Relaxed structures: P-3m1 BaMg2As2(0001) on P-3m1 CaZn2P2(0001)

3 cells of BaMg2As2(0001) on 4 of CaZn2P2(0001), with [01-10] along [11-20]; the film is strained by +3.5% and +3.5% in the plane and −1.9% along its normal. The learned potential PET-MAD placed the film on the substrate, for up to three pairs of terminations. DFT then relaxed up to 6 Å on each side of the interface, with the rest of the substrate held and the rest of the film rigid, and the same atoms of each slab alone.

The interface (18 As, 9 Ba, 16 Ca, 18 Mg, 32 P and 32 Zn atoms), relaxed in r2SCAN+rVV10:
125
Lattice="8.0074 0 0 -4.0037 6.9347 0 0 0 61.44" pbc="T T F"
Zn 2 1.157 6.903
Zn 6.004 1.157 6.903
Zn -0.002 4.624 6.903
Zn 4.002 4.624 6.903
P -0.003 2.312 7.259
P 4.001 2.312 7.259
P -2.005 5.779 7.259
P 1.999 5.779 7.259
Ca 4.003 0 9.171
Ca 8.007 0 9.171
Ca 2.001 3.467 9.171
Ca 6.005 3.467 9.171
P 2.002 1.155 10.942
P 6.005 1.155 10.942
P 0 4.622 10.942
P 4.003 4.622 10.942
Zn 0 2.312 11.638
Zn 4.004 2.312 11.638
Zn -2.002 5.779 11.638
Zn 2.002 5.779 11.638
Zn 2.002 1.156 13.446
Zn 6.006 1.156 13.446
Zn 0 4.623 13.446
Zn 4.004 4.623 13.446
P 0 2.312 14.151
P 4.004 2.312 14.151
P -2.002 5.779 14.151
P 2.002 5.779 14.151
Ca 0 0 15.937
Ca 4.004 0 15.937
Ca -2.002 3.467 15.937
Ca 2.002 3.467 15.937
P 2.002 1.156 17.724
P 6.006 1.156 17.724
P 0 4.623 17.724
P 4.004 4.623 17.724
Zn 0 2.312 18.428
Zn 4.004 2.312 18.428
Zn -2.002 5.779 18.428
Zn 2.002 5.779 18.428
Zn 2.002 1.156 20.236
Zn 6.006 1.156 20.236
Zn 0 4.623 20.236
Zn 4.004 4.623 20.236
P 0 2.312 20.941
P 4.004 2.312 20.941
P -2.002 5.779 20.941
P 2.002 5.779 20.941
Ca 0 0 22.727
Ca 4.004 0 22.727
Ca -2.002 3.467 22.727
Ca 2.002 3.467 22.727
P 2.002 1.156 24.514
P 6.006 1.156 24.514
P 0 4.623 24.514
P 4.004 4.623 24.514
Zn 0 2.312 25.218
Zn 4.004 2.312 25.218
Zn -2.002 5.779 25.218
Zn 2.002 5.779 25.218
Zn 2.002 1.156 27.026
Zn 6.006 1.156 27.026
Zn 0 4.623 27.026
Zn 4.004 4.623 27.026
P 0.004 2.31 27.746
P 3.999 2.296 27.725
P -1.984 5.777 27.725
P 1.998 5.789 27.725
Ca 2.032 3.525 29.472
Ca 5.939 3.463 29.466
Ca -3.965 6.879 29.469
Ca 0 6.933 29.608
P 6.134 0.888 31.391
P 2.157 1.404 31.392
P -0.307 4.638 31.395
P 4.006 4.633 31.355
Zn -0.007 2.305 31.624
Zn 4.571 2.462 32.172
Zn 1.841 5.218 32.175
Zn -2.401 6.197 32.181
Mg 6.724 0.242 33.898
Mg 2.432 2.239 33.897
Mg -1.152 4.457 33.901
As 5.252 2.368 34.698
As 1.424 4.677 34.698
As -2.674 6.838 34.701
Ba 4.002 0.004 36.721
Ba -0.002 2.314 36.78
Ba 4.003 4.626 36.767
As 6.672 0.004 38.82
As 2.668 2.316 38.82
As -1.335 4.628 38.82
Mg 1.333 0.003 39.605
Mg 5.337 2.315 39.605
Mg 1.333 4.627 39.605
Mg 6.669 0.003 41.489
Mg 2.666 2.314 41.489
Mg -1.338 4.626 41.489
As 1.332 0.003 42.275
As 5.336 2.314 42.275
As 1.332 4.626 42.275
Ba 4.002 0.003 44.34
Ba -0.002 2.315 44.34
Ba 4.002 4.626 44.34
As 6.672 0.004 46.403
As 2.668 2.316 46.403
As -1.335 4.628 46.403
Mg 1.333 0.003 47.188
Mg 5.337 2.315 47.188
Mg 1.333 4.627 47.188
Mg 6.669 0.003 49.073
Mg 2.666 2.314 49.073
Mg -1.338 4.626 49.073
As 1.332 0.003 49.859
As 5.336 2.314 49.859
As 1.332 4.626 49.859
Ba 4 0.005 51.906
Ba -0.004 2.317 51.906
Ba 4 4.629 51.906
As 6.664 0.002 54.043
As 2.661 2.313 54.043
As -1.343 4.625 54.043
Mg 1.326 0.003 54.571
Mg 5.329 2.314 54.571
Mg 1.326 4.626 54.571

The strained slab of P-3m1 BaMg2As2(0001) alone (18 As, 9 Ba and 18 Mg atoms), relaxed in r2SCAN+rVV10:
45
Lattice="8.0074 0 0 -4.0037 6.9347 0 0 0 33.6" pbc="T T F"
Mg 6.669 0.006 6.569
Mg 2.665 2.318 6.569
Mg -1.339 4.629 6.569
As 1.33 0.002 7.096
As 5.334 2.314 7.096
As 1.33 4.625 7.096
Ba 4 0.005 9.231
Ba -0.004 2.317 9.231
Ba 4 4.628 9.231
As 6.67 0.006 11.279
As 2.666 2.318 11.279
As -1.338 4.629 11.279
Mg 1.331 0.005 12.065
Mg 5.335 2.317 12.065
Mg 1.331 4.628 12.065
Mg 6.667 0.005 13.949
Mg 2.664 2.316 13.949
Mg -1.34 4.628 13.949
As 1.33 0.005 14.735
As 5.334 2.316 14.735
As 1.33 4.628 14.735
Ba 4 0.005 16.799
Ba -0.004 2.317 16.799
Ba 4 4.628 16.799
As 6.67 0.006 18.863
As 2.666 2.318 18.863
As -1.338 4.629 18.863
Mg 1.331 0.005 19.648
Mg 5.335 2.317 19.648
Mg 1.331 4.628 19.648
Mg 6.667 0.005 21.532
Mg 2.664 2.316 21.532
Mg -1.34 4.628 21.532
As 1.33 0.005 22.318
As 5.334 2.316 22.318
As 1.33 4.628 22.318
Ba 3.998 0.007 24.366
Ba -0.006 2.319 24.366
Ba 3.998 4.63 24.366
As 6.662 0.004 26.502
As 2.658 2.315 26.502
As -1.345 4.627 26.502
Mg 1.323 0.004 27.031
Mg 5.327 2.316 27.031
Mg 1.323 4.628 27.031
